Relaxed crystal structures

NiNb4C2S4 (P2/m), relaxed in r2SCAN:
{"group": "P2/m", "cell": {"a": 5.756, "b": 3.332, "c": 8.653, "beta": 102.83}, "sites": [["Ni", "1a", 0, 0, 0], ["Nb", "2m", 0.1121, 0, 0.3659], ["Nb", "2n", 0.3704, 0.5, 0.6353], ["C", "1f", 0, 0.5, 0.5], ["C", "1g", 0.5, 0, 0.5], ["S", "2m", 0.279, 0, 0.832], ["S", "2n", 0.2237, 0.5, 0.1677]]}

NiS2 (Pa-3), relaxed in r2SCAN:
{"group": "Pa-3", "cell": {"a": 5.695}, "sites": [["Ni", "4a", 0, 0, 0], ["S", "8c", 0.3953, 0.3953, 0.3953]]}

NiV2S4 (C2/m), relaxed in r2SCAN:
{"group": "I2/m", "cell": {"a": 5.863, "b": 3.44, "c": 11.169, "beta": 92.44}, "sites": [["Ni", "2a", 0, 0, 0], ["V", "4i", 0.9659, 0, 0.2623], ["S", "4i", 0.3439, 0, 0.3655], ["S", "4i", 0.3317, 0, 0.8842]]}

NiV2S4 (C2/m), no spin, relaxed in r2SCAN:
{"group": "I2/m", "cell": {"a": 5.842, "b": 3.232, "c": 10.929, "beta": 92.72}, "sites": [["Ni", "2a", 0, 0, 0], ["V", "4i", 0.9476, 0, 0.258], ["S", "4i", 0.3439, 0, 0.3627], ["S", "4i", 0.3395, 0, 0.8913]]}

NiV3S6 (P-1), relaxed in r2SCAN:
{"group": "P-1", "cell": {"a": 5.818, "b": 5.848, "c": 6.477, "alpha": 64.75, "beta": 64.58, "gamma": 60.84}, "sites": [["Ni", "1a", 0, 0, 0], ["V", "1h", 0.5, 0.5, 0.5], ["V", "2i", 0.1947, 0.1798, 0.4771], ["S", "2i", 0.0878, 0.7662, 0.7345], ["S", "2i", 0.2452, 0.5911, 0.2486], ["S", "2i", 0.4111, 0.0906, 0.7534]]}

NiV2S4 (Fd-3m), relaxed in r2SCAN:
{"group": "Fd-3m", "origin": 2, "cell": {"a": 9.774}, "sites": [["Ni", "8a", 0.125, 0.125, 0.125], ["V", "16d", 0.5, 0.5, 0.5], ["S", "32e", 0.254, 0.254, 0.254]]}

Ni2V5S10 (C2/m), relaxed in r2SCAN:
{"group": "C2/m", "cell": {"a": 12.795, "b": 3.417, "c": 12.801, "beta": 93.01}, "sites": [["Ni", "4i", 0.397, 0, 0.1988], ["V", "4i", 0.6105, 0, 0.2942], ["V", "4i", 0.8186, 0, 0.8909], ["V", "2c", 0, 0, 0.5], ["S", "4i", 0.5572, 0, 0.113], ["S", "4i", 0.7642, 0, 0.7136], ["S", "4i", 0.1779, 0, 0.9169], ["S", "4i", 0.9684, 0, 0.3132], ["S", "4i", 0.3717, 0, 0.5205]]}

NiV3S6 (C2/m), relaxed in r2SCAN:
{"group": "C2/m", "cell": {"a": 12.794, "b": 3.392, "c": 8.012, "beta": 105.93}, "sites": [["Ni", "2a", 0, 0, 0], ["V", "4i", 0.1822, 0, 0.8439], ["V", "2d", 0, 0.5, 0.5], ["S", "4i", 0.1905, 0, 0.1443], ["S", "4i", 0.5331, 0, 0.8101], ["S", "4i", 0.8644, 0, 0.4654]]}

Ni3V3S8 (Cm), relaxed in r2SCAN:
{"group": "Cm", "cell": {"a": 12.654, "b": 3.37, "c": 11.883, "beta": 119.84}, "sites": [["Ni", "2a", 0, 0, 0], ["Ni", "2a", 0.0001, 0, 0.4983], ["Ni", "2a", 0.2613, 0, 0.1157], ["V", "2a", 0.26, 0, 0.6128], ["V", "2a", 0.7391, 0, 0.8873], ["V", "2a", 0.7419, 0, 0.3797], ["S", "2a", 0.1138, 0, 0.8887], ["S", "2a", 0.1162, 0, 0.3882], ["S", "2a", 0.8812, 0, 0.1012], ["S", "2a", 0.8871, 0, 0.6071], ["S", "2a", 0.6372, 0, 0.1413], ["S", "2a", 0.6338, 0, 0.6433], ["S", "2a", 0.3639, 0, 0.8517], ["S", "2a", 0.3684, 0, 0.3498]]}
